Relaxed structures from a DFT study of one Mg atom on free-standing pristine monolayer 1H-TaS2

They can include metastable forms and reference structures, such as a clean host or a free molecule. Learned potentials proposed many of the starting structures, and made any amorphous part.

A slab (MgS32Ta16), relaxed in rev-vdW-DF2:
49
Lattice="13.3021 0 0 -6.6511 11.52 0 0 0 17" pbc="T T F"
S 4.999 0.958 6.295
S 8.297 0.964 6.312
S -0.004 3.847 6.295
S 6.651 3.84 6.271
S 3.322 3.853 6.313
S 9.965 3.853 6.313
S -1.673 6.724 6.319
S 1.661 6.722 6.307
S 4.975 6.717 6.312
S 8.321 6.712 6.294
S -3.318 9.595 6.292
S -0.007 9.608 6.321
S 3.318 9.6 6.294
S 1.665 0.972 6.371
S 11.627 0.969 6.353
S 6.642 9.592 6.373
Ta 3.393 1.935 7.868
Ta 9.942 1.939 7.87
Ta -0.013 1.966 7.862
Ta 6.635 1.962 7.867
Ta -1.655 4.782 7.871
Ta 1.654 4.793 7.869
Ta 5.033 4.775 7.865
Ta 8.269 4.794 7.866
Ta 6.671 7.612 7.868
Ta -3.353 7.694 7.872
Ta 0.009 7.674 7.87
Ta 3.328 7.691 7.869
Ta -4.934 10.53 7.862
Ta 4.941 10.55 7.861
Ta -1.69 10.578 7.872
Ta 1.684 10.565 7.871
S 5.011 0.964 9.448
S 8.287 0.969 9.43
S 3.331 3.859 9.427
S 9.956 3.86 9.428
S -1.673 6.722 9.425
S 1.665 6.72 9.435
S 4.975 6.705 9.428
S 8.323 6.699 9.448
S 6.648 9.544 9.449
S -0.006 9.608 9.423
S 1.709 0.991 9.451
S 11.586 0.992 9.468
S -0.001 3.85 9.453
S 6.65 3.841 9.465
S -3.315 9.594 9.459
S 3.317 9.597 9.453
Mg -6.644 11.514 10.729

A slab (MgS32Ta16), relaxed in rev-vdW-DF2:
49
Lattice="13.3021 0 0 -6.6511 11.52 0 0 0 17" pbc="T T F"
S 4.998 0.971 6.24
S 11.626 0.97 6.236
S 1.664 6.721 6.241
S 8.31 6.707 6.24
S 1.657 1.004 6.302
S 8.309 0.978 6.293
S 0.006 3.846 6.268
S 3.317 3.849 6.276
S 6.657 3.838 6.283
S 9.96 3.838 6.293
S -1.66 6.723 6.281
S 4.977 6.724 6.276
S -3.295 9.584 6.296
S 0 9.599 6.281
S 3.325 9.595 6.268
S 6.612 9.585 6.302
Ta -4.985 10.559 7.743
Ta -0.072 1.932 7.824
Ta 3.394 1.927 7.823
Ta 6.622 1.915 7.846
Ta 10.013 1.901 7.847
Ta -1.66 4.781 7.834
Ta 1.657 4.831 7.832
Ta 5 4.794 7.835
Ta 8.304 4.828 7.846
Ta -3.356 7.626 7.822
Ta 6.681 7.62 7.823
Ta 0.036 7.661 7.831
Ta 3.297 7.673 7.832
Ta -1.63 10.615 7.822
Ta 1.682 10.569 7.834
Ta 4.944 10.62 7.824
S 1.66 0.996 9.379
S 4.991 0.966 9.434
S 8.309 0.973 9.396
S 11.636 0.963 9.441
S 0.004 3.839 9.398
S 3.32 3.843 9.39
S 6.653 3.84 9.406
S 9.964 3.84 9.396
S -1.667 6.724 9.383
S 1.664 6.721 9.427
S 4.984 6.726 9.389
S 8.311 6.717 9.434
S -3.297 9.585 9.383
S -0.004 9.604 9.384
S 3.33 9.6 9.398
S 6.62 9.586 9.378
Mg -4.994 10.564 10.764

A slab (MgS32Ta16), relaxed in rev-vdW-DF2:
49
Lattice="13.3021 0 0 -6.6511 11.52 0 0 0 17" pbc="T T F"
S 4.961 0.977 6.336
S 8.279 0.983 6.322
S 11.599 0.972 6.274
S -0.029 3.869 6.28
S 3.278 3.867 6.297
S 6.618 3.869 6.293
S 9.927 3.866 6.288
S -1.698 6.74 6.32
S 1.634 6.732 6.281
S 4.951 6.742 6.322
S 8.27 6.734 6.285
S -3.351 9.613 6.342
S -0.042 9.623 6.307
S 3.302 9.618 6.287
S 6.602 9.626 6.295
S 1.611 0.993 6.376
Ta -0.122 1.986 7.859
Ta 3.323 1.977 7.854
Ta 6.626 1.971 7.863
Ta 9.99 1.957 7.857
Ta -1.694 4.773 7.855
Ta 1.613 4.828 7.862
Ta 4.956 4.79 7.864
Ta 8.288 4.821 7.86
Ta -3.386 7.664 7.861
Ta 0.005 7.691 7.862
Ta 3.259 7.713 7.863
Ta 6.648 7.709 7.863
Ta -5.043 10.537 7.852
Ta -1.673 10.572 7.861
Ta 1.651 10.553 7.862
Ta 4.945 10.597 7.861
S 1.574 1.012 9.427
S 8.293 0.987 9.403
S 11.588 0.976 9.449
S -0.039 3.875 9.442
S 3.279 3.87 9.437
S 6.629 3.88 9.435
S 9.931 3.865 9.43
S -1.695 6.726 9.402
S 1.631 6.731 9.446
S 4.952 6.743 9.406
S 8.267 6.72 9.441
S -0.033 9.618 9.43
S 3.303 9.622 9.439
S 6.601 9.623 9.435
S 5.006 1.007 9.474
S -3.357 9.56 9.465
Mg 3.264 0.03 10.726

A slab (MgS32Ta16), relaxed in rev-vdW-DF2:
49
Lattice="13.3021 0 0 -6.6511 11.52 0 0 0 17" pbc="T T F"
S 11.284 1.166 6.02
S -0.08 4.278 6.372
S 2.906 9.449 6.372
S 8.039 1.025 6.686
S 9.782 4.045 6.685
S 1.596 6.758 6.781
S 6.584 3.879 6.936
S 3.365 3.786 6.973
S 5.055 6.712 6.973
S -1.821 6.942 6.971
S -0.271 9.626 6.971
S 4.841 0.815 7.147
S 1.638 1.158 7.142
S 8.365 6.919 7.146
S 6.467 9.521 7.141
Ta -0.384 2.253 7.435
Ta 4.508 10.726 7.434
Ta 9.846 1.995 8.049
Ta -1.748 4.825 8.226
S -3.78 9.862 8.218
Ta 1.599 10.621 8.226
Ta 1.631 4.858 8.305
Ta 3.259 7.678 8.305
Ta 6.614 1.928 8.481
Ta 8.289 4.828 8.481
Ta 0.004 7.677 8.476
Ta 5.019 4.782 8.556
Ta 3.454 1.97 8.723
Ta 6.672 7.544 8.723
Mg -6.129 11.218 8.766
Ta -3.171 7.535 8.903
Ta -1.46 10.498 8.903
S 11.745 0.898 9.216
S -0.014 3.557 9.508
S 3.564 9.753 9.508
S 8.458 0.975 9.81
S 10.036 3.707 9.81
S 1.708 6.694 9.938
S 6.686 3.82 10.076
S 3.214 3.949 10.079
S -1.455 6.383 10.104
S 4.839 6.761 10.079
S 0.395 9.588 10.104
S 5.121 1.01 10.279
S 8.337 6.58 10.278
S 1.954 0.919 10.528
S 6.833 9.368 10.528
Ta -4.313 10.171 10.516
S -2.388 9.058 10.98
